Relaxed structures from a DFT study of Cu on Co's site at the prismatic ⟨a⟩ edge dislocation in Co (P63/mmc)

They can include metastable forms and reference structures, such as a clean host or a free molecule. Learned potentials proposed many of the starting structures, and made any amorphous part.

The defect in the dipole's cell (Co647Cu, net moment 1071.1 μB), relaxed in RPBE with the first 420 atoms held:
648
Lattice="34.2018 0 0 1.196 26.1624 0 0 0 8.156" pbc="T T T"
Co 30.947 1.248 0.001
Co 15.282 1.448 0.001
Co 33.582 1.363 0.001
Co 2.027 1.491 0.001
Co 4.681 1.609 0.001
Co 12.645 1.569 0.001
Co 7.336 1.68 0.001
Co 10.004 1.654 0.001
Co 27.003 3.29 0.001
Co 29.584 3.343 0.001
Co 19.279 3.416 0.001
Co 32.184 3.433 0.001
Co 0.604 3.548 0.001
Co 16.681 3.523 0.001
Co 14.055 3.643 0.001
Co 3.256 3.677 0.001
Co 5.948 3.788 0.001
Co 8.689 3.794 0.001
Co 11.393 3.764 0.001
Co 20.625 5.539 0.001
Co 23.17 5.476 0.001
Co 25.712 5.454 0
Co 28.258 5.478 0
Co 30.814 5.542 0
Co 18.069 5.632 0.001
Co 33.387 5.639 0
Co 15.489 5.74 0.001
Co 1.791 5.756 0
Co 4.462 5.893 0
Co 12.86 5.859 0.001
Co 7.307 5.96 0.001
Co 10.089 5.976 0.001
Co 24.451 7.643 0
Co 26.961 7.641 0
Co 21.945 7.691 0.001
Co 29.471 7.686 0
Co 19.448 7.778 0.001
Co 31.973 7.774 0
Co 16.964 7.889 0.001
Co 34.456 7.896 0.001
Co 14.511 8.026 0.001
Co 2.693 8.055 0.001
Co 12.108 8.194 0.001
Co 5.075 8.252 0.001
Co 7.418 8.374 0.002
Co 9.756 8.363 0.001
Co 25.699 9.824 0
Co 28.177 9.848 0
Co 20.755 9.941 0.001
Co 23.222 9.857 0
Co 30.647 9.928 0
Co 33.101 10.05 0.001
Co 18.301 10.056 0.001
Co 1.332 10.203 0.001
Co 15.864 10.191 0.001
Co 13.442 10.341 0.001
Co 3.75 10.373 0.001
Co 6.172 10.517 0.001
Co 11.025 10.488 0.001
Co 8.597 10.565 0.001
Co 31.811 12.207 0.001
Co 17.148 12.363 0.001
Co 34.24 12.359 0.001
Co 2.466 12.515 0.001
Co 14.72 12.501 0.001
Co 4.905 12.645 0.001
Co 12.286 12.629 0.001
Co 7.365 12.718 0.001
Co 9.833 12.71 0.001
Co 32.974 14.515 0.001
Co 1.202 14.665 0.001
Co 3.648 14.791 0.001
Co 13.531 14.785 0.001
Co 6.114 14.875 0.001
Co 8.594 14.902 0.001
Co 11.071 14.87 0.001
Co 34.119 16.813 0.001
Co 2.369 16.935 0.001
Co 4.845 17.024 0.001
Co 12.322 17.026 0.001
Co 7.337 17.072 0.001
Co 9.833 17.072 0.001
Co 1.031 19.062 0.001
Co 3.535 19.158 0.001
Co 6.054 19.223 0.001
Co 8.577 19.248 0.001
Co 11.097 19.229 0.001
Co 13.61 19.169 0.001
Co 2.163 21.256 0.001
Co 4.732 21.344 0.001
Co 7.291 21.399 0.001
Co 9.845 21.406 0.001
Co 12.396 21.365 0.001
Co 34.966 23.315 0.001
Co 3.377 23.429 0.001
Co 5.975 23.517 0.001
Co 11.141 23.542 0.001
Co 13.726 23.47 0.001
Co 8.561 23.56 0.001
Co 33.546 25.354 0.001
Co 1.986 25.481 0.001
Co 15.089 25.548 0.001
Co 4.62 25.599 0.001
Co 12.473 25.646 0.001
Co 7.243 25.683 0.001
Co 9.857 25.705 0.001
Co 32.291 0.679 2.04
Co 0.731 0.806 2.04
Co 3.376 0.924 2.04
Co 13.939 0.867 2.04
Co 6.025 1.021 2.04
Co 8.662 1.047 2.04
Co 11.309 0.97 2.04
Co 28.304 2.644 2.04
Co 30.901 2.732 2.04
Co 17.96 2.802 2.04
Co 33.513 2.845 2.04
Co 15.352 2.922 2.04
Co 1.942 2.969 2.04
Co 12.724 3.042 2.04
Co 4.597 3.087 2.04
Co 10.064 3.137 2.04
Co 7.308 3.195 2.04
Co 21.884 4.802 2.04
Co 24.435 4.759 2.039
Co 26.988 4.764 2.04
Co 29.547 4.817 2.04
Co 19.329 4.884 2.04
Co 32.116 4.905 2.04
Co 0.498 5.011 2.04
Co 16.766 4.986 2.04
Co 3.113 5.12 2.04
Co 14.178 5.092 2.04
Co 5.794 5.2 2.04
Co 8.76 5.176 2.04
Co 11.54 5.184 2.04
Co 23.183 6.936 2.039
Co 25.704 6.915 2.039
Co 28.227 6.94 2.039
Co 20.671 6.998 2.04
Co 30.746 7.003 2.039
Co 18.172 7.089 2.04
Co 33.251 7.098 2.04
Co 1.523 7.213 2.04
Co 15.695 7.195 2.04
Co 3.937 7.349 2.04
Co 13.263 7.314 2.04
Co 10.896 7.438 2.04
Co 6.281 7.463 2.041
Co 8.582 7.479 2.041
Co 21.96 9.141 2.04
Co 24.448 9.093 2.039
Co 26.944 9.091 2.039
Co 29.437 9.137 2.039
Co 19.489 9.227 2.04
Co 31.914 9.225 2.04
Co 17.037 9.339 2.04
Co 34.367 9.346 2.04
Co 2.593 9.495 2.04
Co 14.605 9.47 2.04
Co 12.192 9.616 2.04
Co 5.001 9.655 2.04
Co 9.791 9.741 2.04
Co 7.399 9.761 2.041
Co 30.635 11.369 2.039
Co 18.31 11.501 2.04
Co 33.081 11.494 2.04
Co 1.31 11.644 2.04
Co 15.879 11.634 2.04
Co 3.734 11.798 2.04
Co 13.454 11.774 2.04
Co 6.161 11.919 2.04
Co 11.028 11.897 2.04
Co 8.596 11.958 2.04
Co 31.818 13.644 2.04
Co 34.246 13.8 2.04
Co 14.705 13.942 2.04
Co 2.472 13.952 2.04
Co 4.911 14.076 2.04
Co 7.362 14.142 2.04
Co 9.819 14.136 2.04
Co 12.267 14.062 2.04
Co 1.183 16.109 2.04
Co 3.635 16.233 2.04
Co 13.528 16.227 2.04
Co 6.105 16.314 2.04
Co 8.584 16.34 2.04
Co 11.061 16.309 2.04
Co 2.308 18.386 2.04
Co 4.811 18.475 2.04
Co 7.321 18.523 2.04
Co 9.83 18.522 2.04
Co 12.336 18.475 2.04
Co 35.093 20.521 2.04
Co 3.465 20.619 2.04
Co 13.654 20.628 2.04
Co 6.022 20.685 2.04
Co 8.568 20.71 2.04
Co 11.11 20.689 2.04
Co 2.094 22.727 2.04
Co 4.695 22.818 2.04
Co 12.416 22.836 2.04
Co 7.276 22.873 2.04
Co 9.846 22.879 2.04
Co 34.897 24.797 2.04
Co 3.33 24.912 2.04
Co 5.953 25.005 2.04
Co 8.555 25.049 2.04
Co 11.148 25.03 2.04
Co 13.756 24.95 2.04
Co 30.947 1.248 4.079
Co 15.282 1.448 4.079
Co 33.582 1.363 4.079
Co 2.027 1.491 4.079
Co 4.681 1.609 4.079
Co 12.645 1.569 4.079
Co 7.336 1.68 4.079
Co 10.004 1.654 4.079
Co 27.003 3.29 4.079
Co 29.584 3.343 4.079
Co 19.279 3.416 4.079
Co 32.184 3.433 4.079
Co 0.604 3.548 4.078
Co 16.681 3.523 4.079
Co 14.055 3.643 4.079
Co 3.256 3.677 4.079
Co 5.948 3.788 4.079
Co 8.689 3.794 4.079
Co 11.393 3.764 4.079
Co 20.625 5.539 4.079
Co 23.17 5.476 4.079
Co 25.712 5.454 4.078
Co 28.258 5.478 4.078
Co 30.814 5.542 4.078
Co 18.069 5.632 4.079
Co 33.387 5.639 4.078
Co 15.489 5.74 4.079
Co 1.791 5.756 4.078
Co 4.462 5.893 4.078
Co 12.86 5.859 4.079
Co 7.307 5.96 4.079
Co 10.089 5.976 4.079
Co 24.451 7.643 4.078
Co 26.961 7.641 4.078
Co 21.945 7.691 4.079
Co 29.471 7.686 4.078
Co 19.448 7.778 4.079
Co 31.973 7.774 4.078
Co 16.964 7.889 4.079
Co 34.456 7.897 4.079
Co 14.511 8.026 4.079
Co 2.693 8.055 4.079
Co 12.108 8.194 4.079
Co 5.075 8.252 4.079
Co 7.418 8.374 4.08
Co 9.756 8.363 4.079
Co 25.699 9.824 4.078
Co 28.177 9.848 4.078
Co 20.755 9.941 4.079
Co 23.222 9.857 4.078
Co 30.647 9.928 4.078
Co 33.101 10.05 4.079
Co 18.301 10.056 4.079
Co 1.332 10.203 4.079
Co 15.864 10.191 4.079
Co 13.442 10.341 4.079
Co 3.75 10.373 4.079
Co 6.172 10.517 4.079
Co 11.025 10.488 4.079
Co 8.597 10.565 4.079
Co 31.811 12.207 4.079
Co 17.148 12.363 4.079
Co 34.24 12.359 4.079
Co 2.466 12.515 4.079
Co 14.72 12.501 4.079
Co 4.905 12.645 4.079
Co 12.286 12.629 4.079
Co 7.365 12.718 4.079
Co 9.833 12.71 4.079
Co 32.974 14.515 4.079
Co 1.202 14.665 4.079
Co 3.648 14.791 4.079
Co 13.531 14.785 4.079
Co 6.114 14.875 4.079
Co 8.594 14.902 4.079
Co 11.071 14.87 4.079
Co 34.119 16.813 4.079
Co 2.369 16.935 4.079
Co 4.845 17.024 4.079
Co 12.322 17.026 4.079
Co 7.337 17.072 4.079
Co 9.833 17.072 4.079
Co 1.031 19.062 4.079
Co 3.535 19.158 4.079
Co 6.054 19.223 4.079
Co 8.577 19.248 4.079
Co 11.097 19.229 4.079
Co 13.61 19.169 4.079
Co 2.163 21.256 4.079
Co 4.732 21.344 4.079
Co 7.291 21.399 4.079
Co 9.845 21.406 4.079
Co 12.396 21.365 4.079
Co 34.966 23.315 4.079
Co 3.377 23.429 4.079
Co 5.975 23.517 4.079
Co 11.141 23.542 4.079
Co 13.726 23.47 4.079
Co 8.561 23.56 4.079
Co 33.546 25.354 4.079
Co 1.986 25.481 4.079
Co 15.089 25.548 4.079
Co 4.62 25.599 4.079
Co 12.473 25.646 4.079
Co 7.243 25.683 4.079
Co 9.857 25.705 4.079
Co 32.291 0.679 6.118
Co 0.731 0.806 6.118
Co 3.376 0.924 6.118
Co 13.939 0.867 6.118
Co 6.025 1.021 6.118
Co 8.662 1.047 6.118
Co 11.309 0.97 6.118
Co 28.304 2.644 6.118
Co 30.901 2.732 6.118
Co 17.96 2.802 6.118
Co 33.513 2.845 6.118
Co 15.352 2.922 6.118
Co 1.942 2.969 6.118
Co 12.724 3.042 6.118
Co 4.597 3.087 6.118
Co 10.064 3.137 6.118
Co 7.308 3.195 6.118
Co 21.884 4.802 6.118
Co 24.435 4.759 6.117
Co 26.988 4.764 6.118
Co 29.547 4.817 6.118
Co 19.329 4.884 6.118
Co 32.116 4.905 6.118
Co 0.498 5.011 6.118
Co 16.766 4.986 6.118
Co 3.113 5.12 6.118
Co 14.178 5.092 6.118
Co 5.794 5.2 6.118
Co 8.76 5.176 6.118
Co 11.54 5.184 6.118
Co 23.183 6.936 6.117
Co 25.704 6.915 6.117
Co 28.227 6.94 6.117
Co 20.671 6.998 6.118
Co 30.746 7.003 6.117
Co 18.172 7.089 6.118
Co 33.251 7.098 6.118
Co 1.523 7.213 6.118
Co 15.695 7.195 6.118
Co 3.937 7.349 6.118
Co 13.263 7.314 6.118
Co 10.896 7.438 6.118
Co 6.281 7.463 6.119
Co 8.582 7.479 6.119
Co 21.96 9.141 6.118
Co 24.448 9.093 6.117
Co 26.944 9.091 6.117
Co 29.437 9.137 6.117
Co 19.489 9.227 6.118
Co 31.914 9.225 6.118
Co 17.037 9.339 6.118
Co 34.367 9.346 6.118
Co 2.593 9.495 6.118
Co 14.605 9.47 6.118
Co 12.192 9.616 6.118
Co 5.001 9.655 6.118
Co 9.791 9.741 6.118
Co 7.399 9.761 6.119
Co 30.635 11.369 6.117
Co 18.31 11.501 6.118
Co 33.081 11.494 6.118
Co 1.31 11.644 6.118
Co 15.879 11.634 6.118
Co 3.734 11.798 6.118
Co 13.454 11.774 6.118
Co 6.161 11.919 6.118
Co 11.028 11.897 6.118
Co 8.596 11.958 6.118
Co 31.818 13.644 6.118
Co 34.246 13.8 6.118
Co 14.705 13.942 6.118
Co 2.472 13.952 6.118
Co 4.911 14.076 6.118
Co 7.362 14.142 6.118
Co 9.819 14.136 6.118
Co 12.267 14.062 6.118
Co 1.183 16.109 6.118
Co 3.635 16.233 6.118
Co 13.528 16.227 6.118
Co 6.105 16.314 6.118
Co 8.584 16.34 6.118
Co 11.061 16.309 6.118
Co 2.308 18.386 6.118
Co 4.811 18.475 6.118
Co 7.321 18.523 6.118
Co 9.83 18.522 6.118
Co 12.336 18.475 6.118
Co 35.093 20.521 6.118
Co 3.465 20.619 6.118
Co 13.654 20.628 6.118
Co 6.022 20.685 6.118
Co 8.568 20.71 6.118
Co 11.11 20.689 6.118
Co 2.094 22.727 6.118
Co 4.695 22.818 6.118
Co 12.416 22.836 6.118
Co 7.276 22.873 6.118
Co 9.846 22.879 6.118
Co 34.897 24.797 6.118
Co 3.33 24.912 6.118
Co 5.953 25.005 6.118
Co 8.555 25.049 6.118
Co 11.148 25.03 6.118
Co 13.756 24.95 6.118
Co 23.131 1.131 0
Co 25.723 1.115 0.001
Co 20.53 1.208 0.001
Co 28.333 1.165 0.001
Co 17.911 1.323 0.001
Co 21.862 3.328 0.001
Co 24.432 3.285 0.001
Co 24.464 12.027 0
Co 26.921 12.021 0
Co 22.015 12.101 0
Co 29.372 12.087 0
Co 19.578 12.223 0.001
Co 25.687 14.205 0.001
Co 28.121 14.247 0
Co 23.252 14.262 0
Co 20.827 14.389 0.001
Co 30.549 14.365 0
Co 18.402 14.532 0.001
Co 15.972 14.668 0.001
Co 24.485 16.412 0.002
Co 22.085 16.544 0.005
Co 29.278 16.511 0
Co 19.672 16.694 0.001
Co 31.688 16.665 0.001
Co 17.242 16.829 0.001
Co 14.792 16.941 0.001
Co 25.676 18.674 0.018
Co 27.986 18.705 0
Co 21.004 18.84 0
Co 30.338 18.813 0.001
Co 32.756 18.945 0.001
Co 18.579 18.973 0.001
Co 16.105 19.081 0.001
Co 22.716 20.975 0.02
Co 25.713 20.992 0.015
Co 28.511 20.97 0.002
Co 31.175 21.041 0.001
Co 20.096 21.07 0
Co 33.783 21.148 0.001
Co 17.511 21.184 0.001
Co 14.949 21.286 0.001
Co 27.026 23.013 0.006
Co 21.556 23.122 0.005
Co 29.7 23.087 0.001
Co 18.927 23.246 0.001
Co 32.341 23.193 0.001
Co 16.319 23.368 0.001
Co 25.619 25.111 0.002
Co 22.988 25.173 0.002
Co 28.275 25.164 0
Co 30.911 25.244 0.001
Co 20.345 25.297 0.001
Co 17.714 25.425 0.001
Co 21.812 0.509 2.04
Co 24.422 0.457 2.04
Co 27.041 0.488 2.04
Co 19.193 0.616 2.04
Co 29.662 0.565 2.04
Co 16.568 0.744 2.04
Co 23.137 2.62 2.04
Co 25.716 2.604 2.04
Co 20.553 2.692 2.04
Co 23.212 11.295 2.039
Co 25.689 11.262 2.039
Co 28.169 11.288 2.039
Co 20.751 11.38 2.04
Co 26.916 13.446 2.039
Co 21.993 13.534 2.039
Co 24.448 13.452 2.039
Co 29.376 13.518 2.039
Co 19.559 13.664 2.04
Co 17.133 13.805 2.04
Co 25.676 15.598 2.039
Co 28.104 15.649 2.039
Co 23.248 15.669 2.039
Co 20.831 15.822 2.04
Co 30.527 15.79 2.039
Co 18.412 15.975 2.04
Co 32.948 15.957 2.04
Co 15.978 16.112 2.04
Co 24.501 17.8 2.039
Co 26.849 17.783 2.039
Co 29.194 17.916 2.039
Co 22.158 17.967 2.04
Co 19.759 18.139 2.04
Co 31.582 18.104 2.04
Co 17.312 18.279 2.04
Co 34.025 18.262 2.04
Co 14.831 18.391 2.04
Co 24.268 20.209 2.039
Co 27.027 20.183 2.04
Co 21.414 20.302 2.04
Co 29.832 20.267 2.04
Co 18.787 20.428 2.04
Co 32.493 20.402 2.04
Co 16.209 20.537 2.04
Co 22.9 22.396 2.04
Co 25.637 22.377 2.04
Co 28.356 22.378 2.04
Co 20.223 22.523 2.04
Co 31.029 22.483 2.04
Co 17.598 22.646 2.04
Co 33.676 22.612 2.04
Co 14.999 22.753 2.04
Co 24.287 24.49 2.04
Co 26.962 24.499 2.04
Co 21.638 24.594 2.04
Co 29.608 24.56 2.04
Co 18.998 24.72 2.04
Co 32.254 24.67 2.04
Co 16.372 24.844 2.04
Co 23.131 1.131 4.079
Co 25.723 1.115 4.079
Co 20.53 1.208 4.079
Co 28.333 1.165 4.079
Co 17.911 1.323 4.079
Co 21.862 3.328 4.079
Co 24.432 3.285 4.078
Co 24.464 12.027 4.078
Co 26.921 12.021 4.078
Co 22.015 12.101 4.078
Co 29.372 12.087 4.078
Co 19.578 12.223 4.079
Co 25.687 14.205 4.078
Co 28.121 14.247 4.078
Co 23.252 14.262 4.079
Co 20.827 14.389 4.079
Co 30.549 14.365 4.079
Co 18.402 14.532 4.079
Co 15.972 14.668 4.079
Co 24.485 16.412 4.077
Co 26.878 16.407 4.08
Co 22.085 16.544 4.074
Co 29.278 16.511 4.078
Co 19.672 16.694 4.079
Co 31.688 16.665 4.079
Co 17.242 16.829 4.079
Co 14.792 16.941 4.079
Co 23.367 18.725 4.085
Co 25.676 18.674 4.06
Co 27.986 18.704 4.078
Co 21.004 18.84 4.08
Co 30.338 18.813 4.079
Co 32.756 18.945 4.079
Co 18.579 18.973 4.079
Co 16.105 19.081 4.079
Co 22.717 20.975 4.059
Co 25.71 20.992 4.064
Co 28.511 20.97 4.079
Co 31.175 21.041 4.079
Co 20.096 21.07 4.08
Co 33.784 21.148 4.079
Co 17.511 21.184 4.079
Co 14.949 21.286 4.079
Co 24.253 22.974 4.093
Co 27.026 23.012 4.074
Co 21.556 23.122 4.074
Co 29.699 23.087 4.079
Co 18.927 23.246 4.079
Co 32.341 23.193 4.079
Co 16.319 23.368 4.079
Co 25.619 25.111 4.077
Co 22.988 25.173 4.078
Co 28.275 25.164 4.08
Co 30.911 25.244 4.079
Co 20.345 25.297 4.079
Co 17.714 25.425 4.079
Co 21.811 0.509 6.118
Co 24.423 0.456 6.118
Co 27.042 0.491 6.118
Co 19.19 0.62 6.118
Co 29.662 0.566 6.118
Co 16.568 0.744 6.118
Co 23.137 2.621 6.118
Co 25.716 2.605 6.118
Co 20.553 2.693 6.118
Co 23.212 11.295 6.117
Co 25.689 11.262 6.117
Co 28.169 11.288 6.117
Co 20.751 11.38 6.118
Co 26.917 13.445 6.117
Co 21.993 13.533 6.117
Co 24.448 13.453 6.117
Co 29.376 13.519 6.117
Co 19.559 13.664 6.118
Co 17.133 13.805 6.118
Co 25.675 15.598 6.117
Co 28.103 15.649 6.117
Co 23.25 15.672 6.117
Co 20.833 15.821 6.118
Co 30.527 15.79 6.117
Co 18.413 15.976 6.118
Co 32.948 15.957 6.118
Co 15.978 16.112 6.118
Co 24.516 17.791 6.117
Co 26.849 17.792 6.117
Co 29.195 17.916 6.117
Co 22.156 17.952 6.117
Co 19.757 18.137 6.118
Co 31.582 18.105 6.118
Co 17.311 18.279 6.118
Co 34.025 18.262 6.118
Co 14.831 18.39 6.118
Cu 24.229 20.24 6.119
Co 27.049 20.191 6.116
Co 21.419 20.305 6.117
Co 29.832 20.267 6.118
Co 18.787 20.427 6.118
Co 32.494 20.401 6.118
Co 16.208 20.537 6.118
Co 22.858 22.419 6.118
Co 25.673 22.388 6.118
Co 28.358 22.379 6.118
Co 20.219 22.523 6.118
Co 31.03 22.483 6.118
Co 17.597 22.646 6.118
Co 33.677 22.612 6.118
Co 14.999 22.753 6.118
Co 24.288 24.497 6.118
Co 26.961 24.498 6.118
Co 21.637 24.596 6.118
Co 29.609 24.56 6.118
Co 18.998 24.72 6.118
Co 32.254 24.67 6.118
Co 16.371 24.844 6.118
Co 24.253 22.974 8.143
Co 26.878 16.407 8.154
Co 23.366 18.725 8.15
